Relaxed structures: Pnnm In4Se3(010) on P21/c As2S3(010)

3 cells of In4Se3(010) on 3 of As2S3(010), with [001] along [001]; the film is strained by +0.1% and −3.4% in the plane and +2.0% along its normal. The learned potential PET-MAD placed the film on the substrate, for up to three pairs of terminations. DFT then relaxed up to 6 Å on each side of the interface, with the rest of the substrate held and the rest of the film rigid, and the same atoms of each slab alone.

The interface (48 As, 72 In, 72 S and 54 Se atoms), relaxed in r2SCAN+rVV10:
246
Lattice="4.1694 11.4716 0 -12.7733 0 0 0 0 60.48" pbc="T T F"
S -8.408 9.723 7.438
S -4.15 9.723 7.438
S 0.107 9.723 7.438
S -8.357 4.653 7.533
S -4.099 4.653 7.533
S 0.158 4.653 7.533
As -6.918 11.314 8.114
As -2.66 11.314 8.114
As 1.598 11.314 8.114
As -11.11 3.079 8.214
As -6.853 3.079 8.214
As -2.595 3.079 8.214
S -6.046 7.175 8.438
S -1.788 7.175 8.438
S 2.47 7.175 8.438
S -8.138 1.438 9.159
S -3.88 1.438 9.159
S 0.378 1.438 9.159
As -9.024 8.818 9.416
As -4.766 8.818 9.416
As -0.508 8.818 9.416
As -9.003 5.612 9.474
As -4.746 5.612 9.474
As -0.488 5.612 9.474
S -6.286 10.385 10.062
S -2.028 10.385 10.062
S 2.23 10.385 10.062
S -10.49 4.006 10.188
S -6.232 4.006 10.188
S -1.974 4.006 10.188
S -6.491 7.484 12.245
S -2.233 7.484 12.245
S 2.024 7.484 12.245
S -10.694 1.14 12.425
S -6.436 1.14 12.425
S -2.178 1.14 12.425
As -7.965 5.888 12.975
As -3.707 5.888 12.975
As 0.55 5.888 12.975
As -7.946 2.692 13.099
As -3.688 2.692 13.099
As 0.57 2.692 13.099
S -8.847 10.07 13.242
S -4.589 10.07 13.242
S -0.331 10.07 13.242
S -10.932 4.334 14.078
S -6.674 4.334 14.078
S -2.416 4.334 14.078
As -5.861 8.428 14.221
As -1.603 8.428 14.221
As 2.655 8.428 14.221
As -10.05 0.152 14.345
As -5.792 0.152 14.345
As -1.534 0.152 14.345
S -8.609 6.875 14.896
S -4.351 6.875 14.896
S -0.093 6.875 14.896
S -8.576 1.748 15.075
S -4.318 1.748 15.075
S -0.06 1.748 15.075
S -8.544 9.724 17.05
S -4.286 9.724 17.05
S -0.028 9.724 17.05
S -8.511 4.596 17.23
S -4.253 4.596 17.23
S 0.005 4.596 17.23
As -7.07 11.32 17.78
As -2.812 11.32 17.78
As 1.446 11.32 17.78
As -11.259 3.043 17.904
As -7.001 3.043 17.904
As -2.743 3.043 17.904
S -6.188 7.137 18.047
S -1.93 7.137 18.047
S 2.328 7.137 18.047
S -8.273 1.402 18.883
S -4.015 1.402 18.883
S 0.243 1.402 18.883
As -9.174 8.779 19.026
As -4.916 8.779 19.026
As -0.658 8.779 19.026
As -9.154 5.584 19.15
As -4.897 5.584 19.15
As -0.639 5.584 19.15
S -6.426 10.332 19.7
S -2.168 10.332 19.7
S 2.09 10.332 19.7
S -10.628 3.988 19.88
S -6.371 3.988 19.88
S -2.113 3.988 19.88
S -2.426 7.523 21.863
S 1.892 7.476 21.932
S -2.341 1.073 22.034
S -6.679 7.507 21.984
S -10.889 1.059 22.139
S -6.598 1.103 22.068
As 0.398 5.869 22.539
As -3.859 2.658 22.609
As -3.867 5.901 22.581
As 0.372 2.63 22.735
As -8.085 2.67 22.732
As -8.122 5.869 22.686
S -9.046 10.027 23.038
S -4.729 10.049 22.998
S -0.478 10.056 22.959
S -2.528 4.312 23.545
S -11.151 4.301 23.692
S -6.806 4.313 23.713
As -1.811 8.431 23.871
As -1.8 0.135 24.024
As -5.913 0.198 24.045
As -5.974 8.382 23.957
As 2.464 8.36 23.962
As -10.176 0.164 24.087
S -0.338 6.792 24.483
S -4.431 1.821 24.634
S -8.807 6.792 24.642
S -4.467 6.789 24.573
S -0.273 1.708 24.739
S -8.711 1.771 24.724
In -0.985 4.151 26.425
Se -0.477 11.307 27.208
Se -3.644 3.914 27.256
Se -1.886 7.54 27.276
In 0.912 6.521 27.49
In 2.19 10.329 27.481
In -4.137 1.874 28.846
In -1.358 9.507 28.921
In -2.857 5.756 28.962
Se -1.726 0.995 29.693
Se -0.403 4.861 29.779
Se 1.075 8.674 29.826
In -5.426 2.283 31.276
In -2.631 9.961 31.333
In -4.046 6.149 31.396
In -1.073 2.913 31.536
In 0.28 6.722 31.608
In 1.715 10.656 31.579
Se -9.824 3.715 31.776
Se -8.456 7.55 31.778
Se -7.038 11.351 31.771
Se -3.424 3.72 32.49
Se -0.64 11.406 32.541
Se -2.032 7.59 32.566
In -7.597 2.987 32.886
In -6.252 6.826 32.918
In -4.825 10.64 32.903
In -11.656 2.206 33.095
In -10.273 6.039 33.11
In -8.891 9.881 33.114
Se -8.125 1.021 34.641
Se -6.735 4.845 34.641
Se -5.346 8.669 34.641
Se -1.806 1.044 35.036
In -4.527 2.055 34.973
Se -0.416 4.868 35.036
In -3.137 5.879 34.973
Se 0.973 8.692 35.036
In -1.747 9.702 34.973
In -10.526 1.812 35.599
In -9.136 5.636 35.599
In -7.746 9.46 35.599
In -1.004 2.913 36.723
In 0.386 6.737 36.723
In 1.776 10.561 36.723
Se -9.721 3.682 37.287
Se -8.331 7.506 37.287
Se -6.941 11.33 37.287
In -7 2.663 37.351
In -5.611 6.487 37.351
In -4.221 10.311 37.351
Se -3.404 3.701 37.69
Se -2.014 7.525 37.69
Se -0.625 11.349 37.69
In 0.363 2.477 39.09
In 1.752 6.301 39.09
In 3.142 10.124 39.09
In -3.944 1.736 39.448
In -2.554 5.56 39.448
In -1.164 9.384 39.448
Se -8.012 1.002 39.78
Se -6.623 4.825 39.78
Se -5.233 8.649 39.78
Se -1.621 1.007 40.425
Se -0.232 4.831 40.425
Se 1.158 8.655 40.425
In -10.329 1.742 40.76
In -8.94 5.566 40.76
In -7.55 9.39 40.76
In -6.035 2.455 41.113
In -4.646 6.279 41.113
In -3.256 10.103 41.113
Se -9.789 3.708 42.52
Se -8.399 7.532 42.52
Se -7.009 11.356 42.52
In -0.609 2.673 42.848
In 0.78 6.496 42.848
In 2.17 10.32 42.848
Se -3.332 3.682 42.917
Se -1.942 7.506 42.917
Se -0.553 11.33 42.917
In -7.39 2.918 43.481
In -6 6.742 43.481
In -4.61 10.565 43.481
In -4.136 1.813 44.603
In -2.746 5.637 44.603
In -1.356 9.461 44.603
Se -8.184 1.044 45.166
In -10.909 2.05 45.237
Se -6.794 4.868 45.166
In -9.52 5.874 45.237
Se -5.404 8.691 45.166
In -8.13 9.698 45.237
Se -1.739 1.021 45.566
Se -0.349 4.845 45.566
Se 1.041 8.669 45.566
In -5.307 2.227 47.072
In -3.917 6.051 47.072
In -2.527 9.875 47.072
In -1.244 2.998 47.323
In 0.146 6.822 47.323
In 1.535 10.646 47.323
Se -9.9 3.778 47.675
Se -8.51 7.602 47.675
Se -7.12 11.426 47.675
Se -3.502 3.732 48.398
Se -2.112 7.556 48.398
Se -0.722 11.379 48.398
In -7.539 2.955 48.528
In -6.15 6.779 48.528
In -4.76 10.603 48.528
In -11.855 2.319 48.941
In -10.465 6.143 48.941
In -9.076 9.967 48.941
Se -8.175 1.026 50.352
Se -6.785 4.85 50.352
Se -5.396 8.674 50.352
In -10.588 1.896 51.375
In -9.198 5.72 51.375
In -7.809 9.544 51.375
In -6.956 2.745 52.664
In -5.566 6.569 52.664
In -4.176 10.393 52.664
Se -9.662 3.721 53.013
Se -8.272 7.545 53.013
Se -6.882 11.369 53.013

The strained slab of Pnnm In4Se3(010) alone (72 In and 54 Se atoms), relaxed in r2SCAN+rVV10:
126
Lattice="4.1694 11.4716 0 -12.7733 0 0 0 0 40.32" pbc="T T F"
Se -3.288 3.698 7.263
Se -1.898 7.521 7.263
Se -0.509 11.346 7.264
In -0.609 2.722 7.613
In 0.781 6.546 7.613
In 2.171 10.371 7.614
In -4.19 1.863 8.899
In -2.8 5.685 8.899
In -1.411 9.509 8.899
Se -1.764 0.986 9.887
Se -0.374 4.811 9.887
Se 1.015 8.635 9.887
In -5.448 2.289 11.327
In -4.058 6.113 11.327
In -2.668 9.937 11.327
In -1.123 2.916 11.72
In 0.267 6.74 11.72
In 1.657 10.563 11.72
Se -9.843 3.693 11.842
Se -8.453 7.516 11.841
Se -7.063 11.34 11.842
Se -3.474 3.739 12.577
Se -2.084 7.563 12.577
Se -0.694 11.386 12.577
In -7.608 2.971 12.949
In -6.218 6.795 12.949
In -4.828 10.619 12.949
In -11.658 2.188 13.175
In -10.268 6.012 13.176
In -8.878 9.835 13.176
Se -8.106 0.995 14.696
Se -6.716 4.819 14.696
Se -5.326 8.643 14.696
In -4.508 2.029 15.028
In -3.118 5.853 15.028
In -1.728 9.677 15.028
Se -1.787 1.018 15.091
Se -0.397 4.842 15.091
Se 0.993 8.666 15.091
In -10.507 1.787 15.654
In -9.117 5.611 15.654
In -7.727 9.434 15.654
In -0.985 2.888 16.778
In 0.405 6.712 16.778
In 1.795 10.536 16.778
Se -9.701 3.656 17.342
Se -8.312 7.48 17.342
Se -6.922 11.304 17.342
In -6.981 2.638 17.405
In -5.591 6.461 17.405
In -4.202 10.285 17.405
Se -3.385 3.675 17.745
Se -1.995 7.499 17.745
Se -0.605 11.323 17.745
In 0.382 2.451 19.145
In 1.772 6.275 19.145
In 3.162 10.099 19.145
In -3.925 1.711 19.503
In -2.535 5.534 19.503
In -1.145 9.358 19.503
Se -7.993 0.976 19.835
Se -6.603 4.8 19.835
Se -5.213 8.624 19.835
Se -1.602 0.982 20.48
Se -0.212 4.806 20.48
Se 1.178 8.63 20.48
In -10.31 1.716 20.815
In -8.92 5.54 20.815
In -7.53 9.364 20.815
In -6.016 2.43 21.168
In -4.626 6.254 21.168
In -3.237 10.078 21.168
Se -9.769 3.683 22.575
Se -8.38 7.506 22.575
Se -6.99 11.33 22.575
In -0.59 2.647 22.903
In 0.8 6.471 22.903
In 2.19 10.295 22.903
Se -3.313 3.656 22.971
Se -1.923 7.48 22.971
Se -0.533 11.304 22.971
In -7.371 2.892 23.535
In -5.981 6.716 23.535
In -4.591 10.54 23.535
In -4.117 1.787 24.658
In -2.727 5.611 24.658
In -1.337 9.435 24.658
Se -8.164 1.018 25.221
Se -6.774 4.842 25.221
Se -5.385 8.666 25.221
In -10.89 2.025 25.291
In -9.5 5.849 25.291
In -8.11 9.672 25.291
Se -1.72 0.995 25.621
Se -0.33 4.819 25.621
Se 1.06 8.643 25.621
In -5.287 2.201 27.127
In -3.897 6.025 27.127
In -2.508 9.849 27.127
In -1.225 2.973 27.378
In 0.165 6.797 27.378
In 1.555 10.62 27.378
Se -9.881 3.752 27.73
Se -8.491 7.576 27.73
Se -7.101 11.4 27.73
Se -3.483 3.706 28.453
Se -2.093 7.53 28.453
Se -0.703 11.354 28.453
In -7.52 2.93 28.583
In -6.13 6.754 28.583
In -4.74 10.578 28.583
In -11.836 2.294 28.996
In -10.446 6.118 28.996
In -9.056 9.942 28.996
Se -8.156 1.001 30.407
Se -6.766 4.824 30.407
Se -5.376 8.648 30.407
In -10.569 1.871 31.43
In -9.179 5.694 31.43
In -7.789 9.518 31.43
In -6.936 2.72 32.719
In -5.547 6.543 32.719
In -4.157 10.367 32.719
Se -9.642 3.696 33.068
Se -8.252 7.52 33.068
Se -6.862 11.344 33.068
